Relaxed surfaces of LaScSi (I4/mmm)

Miller indices refer to the conventional cell with roughly a = 4.3 Å, c = 16.0 Å. A slab's termination, or an adsorbate's site, needn't be the most stable one. Unless it was free, the lattice is the bulk crystal's, which may come from another functional.

A (001) slab (4 La, 4 Sc and 4 Si atoms), relaxed in PBEsol:
12
Lattice="4.2817 0 0 0 4.2817 0 0 0 29.2529" pbc="T T F"
La 0 0 7.889
Si 2.141 2.141 8.743
Sc 2.141 0 10.648
Sc 0 2.141 10.648
Si 2.141 2.141 12.522
La 0 0 13.494
La 2.141 2.141 15.759
Si 0 0 16.731
Sc 2.141 0 18.605
Sc 0 2.141 18.605
Si 0 0 20.51
La 2.141 2.141 21.364

A (112) slab (10 La, 10 Sc and 10 Si atoms), relaxed in PBEsol:
30
Lattice="6.0552 0 0 0 8.5164 0 0 0 28.448" pbc="T T F"
Si 0 0.687 7.993
La 3.028 1.58 8.239
Sc 1.514 7.009 8.595
Sc 4.541 7.009 8.595
La 0 3.709 9.052
Si 3.028 4.636 9.269
Si 3.028 8.169 10.645
La 0 0.529 11.051
Sc 1.512 5.872 11.404
Sc 4.544 5.872 11.404
La 3.028 2.697 11.789
Si 0 3.571 12.105
Si 0 7.036 13.512
La 3.028 7.922 13.868
Sc 1.514 4.749 14.224
Sc 4.541 4.749 14.224
La 0 1.576 14.58
Si 3.028 2.463 14.936
Si 3.028 5.928 16.343
La 0 6.802 16.659
Sc 1.516 3.627 17.044
Sc 4.539 3.627 17.044
La 3.028 0.453 17.397
Si 0 1.329 17.803
Si 0 4.862 19.179
La 3.028 5.79 19.396
Sc 1.514 2.489 19.853
Sc 4.541 2.489 19.853
La 0 7.918 20.209
Si 3.028 0.295 20.455

A (110) slab (10 La, 10 Sc and 10 Si atoms), relaxed in PBEsol:
30
Lattice="6.0552 0 0 -3.0276 7.9601 0 0 0 30.7781" pbc="T T F"
Sc 3.218 0 8.017
La -0.128 2.699 9.318
La 2.9 5.261 9.318
Si 2.903 2.091 9.505
Si -0.125 5.869 9.505
Sc 1.392 0 10.724
Sc 4.381 0 10.851
Si -0.119 1.877 12.283
Si 2.909 6.083 12.283
La 2.891 2.871 12.424
La -0.136 5.089 12.424
Sc 1.408 0 13.853
Sc 4.432 0 13.889
Si 2.911 1.869 15.389
La -0.108 2.795 15.389
La 2.92 5.165 15.389
Si -0.117 6.091 15.389
Sc 1.408 0 16.926
Sc 4.432 0 16.889
La 2.891 2.871 18.355
La -0.136 5.089 18.355
Si -0.119 1.877 18.495
Si 2.909 6.083 18.495
Sc 4.381 0 19.927
Sc 1.392 0 20.054
Si 2.903 2.091 21.273
Si -0.125 5.869 21.273
La -0.128 2.699 21.46
La 2.9 5.261 21.46
Sc 3.218 0 22.761

A (100) slab (10 La, 10 Sc and 10 Si atoms), relaxed in PBEsol:
30
Lattice="4.2817 0 0 0 15.9202 0 0 0 24.2034" pbc="T T F"
Sc 2.141 7.96 7.576
Sc 2.141 0 7.859
La 0 2.879 7.878
La 0 13.041 7.878
Si 0 6.075 7.983
Si 0 9.845 7.983
Si 2.141 1.901 9.862
Sc 0 7.96 9.881
Si 2.141 14.02 9.862
Sc 0 0 9.981
La 2.141 5.144 9.96
La 2.141 10.776 9.96
Sc 2.141 0 12.102
La 0 2.821 12.102
Si 0 6.104 12.102
Sc 2.141 7.96 12.102
Si 0 9.817 12.102
La 0 13.099 12.102
Sc 0 0 14.222
La 2.141 5.144 14.244
La 2.141 10.776 14.244
Si 2.141 1.901 14.341
Sc 0 7.96 14.322
Si 2.141 14.02 14.341
Si 0 6.075 16.22
Si 0 9.845 16.22
Sc 2.141 0 16.344
La 0 2.879 16.325
La 0 13.041 16.325
Sc 2.141 7.96 16.628

A (107) slab (12 La, 12 Sc and 12 Si atoms), relaxed in PBEsol with the first 13 atoms held:
36
Lattice="4.2817 0 0 -2.1409 16.9689 0 0 0 29.0147" pbc="T T F"
Sc 2.141 15.031 12.499
La 2.141 3.169 12.986
Si 0 0.838 13.16
Sc 0 13.14 13.503
Si 2.141 8.474 13.846
La 0 6.142 14.02
Sc 2.141 11.25 14.507
La 0 16.357 14.995
Si 2.141 14.025 15.169
Sc 0 9.359 15.512
Si 2.141 4.693 15.854
La 0 2.361 16.028
Sc 2.141 7.468 16.516
La 2.141 0.518 8.027
Si 0 2.583 7.99
Sc 2.141 3.757 9.309
Si 2.141 15.979 9.847
La 0 13.715 10.058
Sc 0 1.806 10.495
Si 0 4.626 11.088
La 2.141 6.821 11.204
Sc 0 16.881 11.531
Si 2.141 12.266 11.844
La 0 9.932 12.008
La 0 12.573 17.019
Si 2.141 10.237 17.178
Sc 0 5.592 17.51
Si 2.141 0.91 17.856
La 2.141 15.677 17.98
Sc 2.141 3.721 18.503
La 0 8.774 18.963
Si 2.141 6.5 19.196
Sc 0 1.891 19.524
Sc 2.141 0.088 20.471
La 0 4.961 20.981
Si 2.141 2.766 21.05

A (101) slab (8 La, 8 Sc and 8 Si atoms), relaxed in PBEsol with the first 10 atoms held:
24
Lattice="4.2817 0 0 -2.1409 8.243 0 0 0 31.3357" pbc="T T F"
Sc 0 6.019 12.689
La 0 0.505 13.423
Si 0 3.641 14.266
Sc 2.141 5.463 14.756
Si 0 7.285 15.246
La 2.141 2.177 16.09
Sc 0 4.907 16.824
La 2.141 7.636 17.558
Si 0 2.529 18.401
Sc 2.141 4.351 18.891
La 2.141 4.355 8.028
Sc 0 7.102 8.602
La 0 1.62 9.35
Si 0 4.733 10.118
Sc 2.141 6.556 10.64
Si 2.141 0.152 11.064
La 2.141 3.283 11.959
Si 0 6.105 19.474
La 2.141 0.954 20.143
Sc 0 3.693 20.984
La 2.141 6.337 22.06
Si 0 1.283 22.208
Sc 2.141 2.84 23.216
Si 0 4.603 23.422

A (312) slab (16 La, 16 Sc and 16 Si atoms), relaxed in PBEsol:
48
Lattice="8.5164 0 0 4.2111 12.8372 0 0 0 25.6859" pbc="T T F"
Sc 8.394 0.418 8.233
Si 9.331 3.029 8.154
La 7.983 9.872 8.221
Sc 5.959 6.816 8.423
La 3.683 4.046 8.548
Si 10.888 11.062 8.612
Sc 4.593 9.537 9.049
Sc 6.985 3.241 9.38
La 9.069 5.83 9.383
Si 6.094 11.895 9.359
La 4.786 0.235 9.706
Si 3.592 6.859 9.766
Si 7.117 8.08 10.472
La 1.591 1.938 10.849
Sc 12.25 11.793 10.906
La 10.137 9.147 11.024
Si 4.68 2.991 11.147
Sc 5.854 5.513 11.086
Si 8.139 4.156 11.864
Sc 4.691 8.212 11.943
Sc 6.957 1.603 12.023
La 6.911 10.786 12.052
La 2.686 5.171 12.312
Si 9.896 11.962 12.457
Si 0.679 0.154 13.229
La 7.888 6.945 13.374
La 3.664 1.329 13.634
Sc 5.884 3.903 13.743
Sc 3.618 10.513 13.663
Si 10.953 7.959 13.822
Si 5.895 9.124 14.539
Sc 4.721 6.602 14.6
La 8.954 2.968 14.662
Sc 6.842 0.322 14.78
La 8.984 10.177 14.837
Si 3.458 4.035 15.213
Si 6.983 5.256 15.92
La 5.789 11.88 15.98
Si 4.481 0.221 16.327
La 10.023 6.285 16.303
Sc 3.59 8.875 16.306
Sc 5.981 2.578 16.637
Si 8.204 1.053 17.074
La 6.892 8.069 17.138
Sc 4.616 5.299 17.263
La 2.592 2.243 17.465
Si 9.761 9.086 17.532
Sc 10.697 11.697 17.453

A (213) slab (24 La, 24 Sc and 24 Si atoms), relaxed in PBEsol:
72
Lattice="9.5742 0 0 -1.9148 16.9249 0 0 0 26.447" pbc="T T F"
La 2.017 13.712 8.108
Sc -0.049 16.746 8.12
La 2.926 5.106 8.156
Si 5.532 6.434 8.534
Si 4.728 14.9 8.636
Sc 4.818 0.003 8.822
Sc 3.59 8.447 8.784
Si 2.972 2.139 9.091
Si 2.149 10.757 9.102
Sc 7.867 0.274 9.46
Sc 6.681 8.693 9.55
La 4.845 11.875 9.634
La 5.705 3.406 9.672
La 8.536 5.828 9.657
La 7.668 14.345 9.701
Sc 0.094 9.195 10.083
Si 1.857 6.953 10.217
Si 0.954 15.49 10.295
Sc 0.906 0.848 10.663
Si 7.678 11.163 10.695
Si 8.545 2.851 10.846
La 0.957 12.419 11.425
Sc 3.771 0.985 11.489
La 1.887 3.955 11.479
La 4.745 6.459 11.496
Sc 2.759 9.507 11.498
La 3.824 14.928 11.554
Si 7.685 7.636 11.899
Si 6.699 16.161 12.014
Sc 6.682 1.272 12.148
Sc 5.755 9.739 12.253
Si 4.8 3.382 12.592
Si 3.864 11.844 12.559
Sc -0.825 10.003 13.035
La 6.758 13.033 13.1
La 7.668 4.619 13.238
La 0.949 7.093 13.209
La -0.056 15.604 13.347
Sc -0.132 1.709 13.412
Si 3.817 8.33 13.855
Si 2.838 16.793 13.888
Sc 2.862 1.973 14.194
Sc 1.934 10.44 14.299
Si 0.003 12.476 14.433
Si 0.932 4.076 14.548
Sc 5.858 2.205 14.949
La 2.878 13.709 14.893
La 3.872 5.253 14.951
La 6.73 7.757 14.968
Sc 4.846 10.727 14.958
La 5.745 16.218 15.022
Si 0.072 8.861 15.601
Si 0.938 0.55 15.752
Sc 7.711 10.864 15.784
Si 6.76 4.759 16.23
Si 5.748 13.147 16.152
Sc 8.523 2.517 16.364
La -0.966 14.292 16.746
La 0.08 5.884 16.79
La 2.912 8.306 16.775
La 1.857 16.762 16.813
Sc 1.936 3.019 16.897
Sc 0.75 11.438 16.987
Si 6.468 0.955 17.345
Si 5.645 9.573 17.356
Sc 3.799 11.709 17.625
Sc 5.026 3.265 17.663
Si 1.974 13.737 17.811
Si 3.085 5.278 17.913
La 5.691 6.606 18.291
Sc 6.751 11.891 18.327
La 4.685 14.925 18.339

A (105) slab (10 La, 10 Sc and 10 Si atoms), relaxed in PBEsol with the first 11 atoms held:
30
Lattice="4.2817 0 0 -2.1409 13.3396 0 0 0 28.8875" pbc="T T F"
La 2.141 4.719 12.879
Si 2.141 10.092 12.93
Sc 2.141 12.936 13.166
Si 0 2.44 13.402
La 0 7.813 13.453
Sc 0 11.218 14.444
La 2.141 1.283 15.434
Si 2.141 6.656 15.485
Sc 2.141 9.5 15.721
La 0 4.378 16.008
Si 2.141 12.344 15.957
Si 0 3.395 8.029
La 2.141 1.351 8.353
Sc 2.141 4.749 9.154
Si 0 0.164 10.39
Sc 0 2.989 10.627
La 2.141 8.059 10.573
Si 0 5.871 10.784
La 0 11.243 10.919
Sc 2.141 1.23 11.9
Sc 0 7.835 17.008
Si 2.141 3.23 18.036
La 0 11.195 17.986
Sc 2.141 6.105 18.249
La 0 1.073 18.478
Si 2.141 8.927 18.527
Sc 0 4.439 19.538
La 0 7.7 20.534
Sc 2.141 2.802 20.742
Si 2.141 5.539 20.913

A (301) slab (16 La, 16 Sc and 16 Si atoms), relaxed in PBEsol with the first 18 atoms held:
48
Lattice="4.2817 0 0 -2.1409 23.9761 0 0 0 26.7223" pbc="T T F"
La 2.141 20.779 11.29
Sc 0 23.594 11.542
La 0 2.433 11.795
Si 0 5.667 12.085
Sc 2.141 7.546 12.253
Si 0 9.425 12.421
La 0 12.659 12.711
Sc 2.141 15.474 12.964
La 0 18.289 13.216
Si 0 21.524 13.506
Sc 2.141 23.403 13.675
Si 2.141 1.305 13.843
La 2.141 4.54 14.133
Sc 0 7.355 14.385
La 2.141 10.17 14.638
Si 2.141 13.404 14.928
Sc 0 15.283 15.096
Si 2.141 17.162 15.265
Sc 2.141 8.254 7.819
Si 0 6.442 7.905
Si 0 9.976 8.499
La 0 13.059 8.452
Sc 2.141 15.922 8.693
La 0 18.76 8.995
Sc 2.141 23.796 9.217
Si 0 21.911 9.435
La 2.141 4.978 9.526
Si 2.141 1.654 9.804
Sc 0 7.779 10.125
La 2.141 10.679 10.503
Si 2.141 13.853 10.511
Sc 0 15.712 10.817
Si 2.141 17.591 10.882
La 2.141 20.417 15.577
Sc 0 23.211 15.873
La 0 2.067 16.039
Si 0 5.269 16.467
Sc 2.141 7.16 16.51
Si 0 9.049 16.708
La 0 12.265 16.88
Sc 2.141 15.089 17.173
La 0 17.963 17.365
Si 0 21.185 17.615
Si 2.141 0.962 17.934
Sc 2.141 23.043 18.174
La 2.141 4.105 18.353
Sc 0 7.023 18.615
La 2.141 9.815 18.686

A (301) slab (32 La, 32 Sc and 32 Si atoms), relaxed in PBEsol with the first 34 atoms held:
96
Lattice="4.2817 0 0 0 47.9522 0 0 0 27.0123" pbc="T T F"
Si 2.141 17.544 11.542
Si 0 41.52 11.542
La 2.141 20.779 11.832
La 0 44.755 11.832
Sc 0 23.594 12.085
Sc 2.141 47.57 12.085
La 0 2.433 12.337
La 2.141 26.409 12.337
Si 0 5.667 12.627
Si 2.141 29.643 12.627
Sc 2.141 7.546 12.795
Sc 0 31.522 12.795
Si 0 9.425 12.964
Si 2.141 33.401 12.964
La 0 12.659 13.254
La 2.141 36.635 13.254
Sc 2.141 15.474 13.506
Sc 0 39.45 13.506
La 0 18.289 13.759
La 2.141 42.266 13.759
Si 0 21.524 14.048
Si 2.141 45.5 14.048
Sc 2.141 23.403 14.217
Sc 0 47.379 14.217
Si 2.141 1.305 14.385
Si 0 25.281 14.385
La 2.141 4.54 14.675
La 0 28.516 14.675
Sc 0 7.355 14.928
Sc 2.141 31.331 14.928
La 2.141 10.17 15.18
La 0 34.146 15.18
Si 2.141 13.404 15.47
Si 0 37.38 15.47
Sc 2.141 47.875 7.956
La 0 2.803 8.157
Sc 2.141 7.932 8.312
Sc 0 31.964 8.32
La 2.141 26.997 8.366
Si 0 6.021 8.543
Si 2.141 30.063 8.532
Si 0 9.784 8.869
Si 2.141 33.796 8.879
La 0 12.992 9.033
La 2.141 36.982 9.028
Sc 2.141 15.872 9.315
Sc 0 39.853 9.315
La 0 18.702 9.623
La 2.141 42.651 9.618
Sc 2.141 23.645 9.732
Si 2.141 45.881 9.846
Si 2.141 1.687 10.035
Si 0 21.878 9.977
Si 0 25.644 10.027
Sc 0 47.647 9.966
La 2.141 4.912 10.418
La 0 28.942 10.458
Sc 0 7.738 10.603
Sc 2.141 31.742 10.619
La 2.141 10.541 10.908
La 0 34.533 10.923
Si 2.141 13.773 11.099
Si 0 37.755 11.1
Sc 0 15.638 11.412
Sc 2.141 39.613 11.415
Sc 0 15.312 15.597
Sc 2.141 39.286 15.6
Si 2.141 17.17 15.912
Si 0 41.151 15.913
La 2.141 20.392 16.09
La 0 44.384 16.104
Sc 0 23.182 16.393
Sc 2.141 47.187 16.409
La 0 2.06 16.594
La 2.141 25.982 16.554
Si 0 5.286 16.978
Sc 2.141 7.277 17.046
Si 2.141 29.281 16.985
Si 2.141 33.046 17.035
Si 0 9.044 17.166
Sc 0 31.28 17.281
La 0 12.273 17.394
La 2.141 36.223 17.39
Sc 2.141 15.072 17.698
Sc 0 39.053 17.697
La 0 17.942 17.984
La 2.141 41.933 17.979
Si 0 21.129 18.133
Si 2.141 45.141 18.143
Si 2.141 0.951 18.469
Si 0 24.862 18.48
La 0 27.927 18.646
Sc 2.141 22.961 18.692
Sc 0 46.993 18.7
La 2.141 4.17 18.855
Sc 0 7.05 19.056

A (301) slab (16 La, 16 Sc and 16 Si atoms), relaxed in PBEsol with the first 18 atoms held:
48
Lattice="4.2817 0 0 -2.1409 23.9761 0 0 0 26.7599" pbc="T T F"
Sc 0 15.665 11.374
Si 2.141 17.544 11.542
La 2.141 20.779 11.832
Sc 0 23.594 12.085
La 0 2.433 12.337
Si 0 5.667 12.627
Sc 2.141 7.546 12.795
Si 0 9.425 12.964
La 0 12.659 13.254
Sc 2.141 15.474 13.506
La 0 18.289 13.759
Si 0 21.524 14.048
Sc 2.141 23.403 14.217
Si 2.141 1.305 14.385
La 2.141 4.54 14.675
Sc 0 7.355 14.928
La 2.141 10.17 15.18
Si 2.141 13.404 15.47
Sc 0 23.908 7.96
La 0 2.809 8.165
Sc 2.141 7.956 8.308
Si 0 6.042 8.534
Si 0 9.796 8.875
La 0 12.997 9.029
Sc 2.141 15.879 9.292
La 0 18.686 9.613
Si 0 21.909 9.846
Si 2.141 1.691 10.041
Sc 2.141 23.674 9.967
La 2.141 4.924 10.401
Sc 0 7.738 10.602
La 2.141 10.549 10.915
Si 2.141 13.785 11.093
Sc 0 15.304 15.605
Si 2.141 17.169 15.916
La 2.141 20.394 16.093
Sc 0 23.178 16.391
La 0 2.016 16.535
Si 0 5.31 16.995
Si 0 9.07 17.036
Sc 2.141 7.308 17.282
La 0 12.245 17.39
Sc 2.141 15.071 17.699
La 0 17.944 17.985
Si 0 21.136 18.137
Si 2.141 0.902 18.468
La 2.141 3.957 18.655
Sc 2.141 22.98 18.686
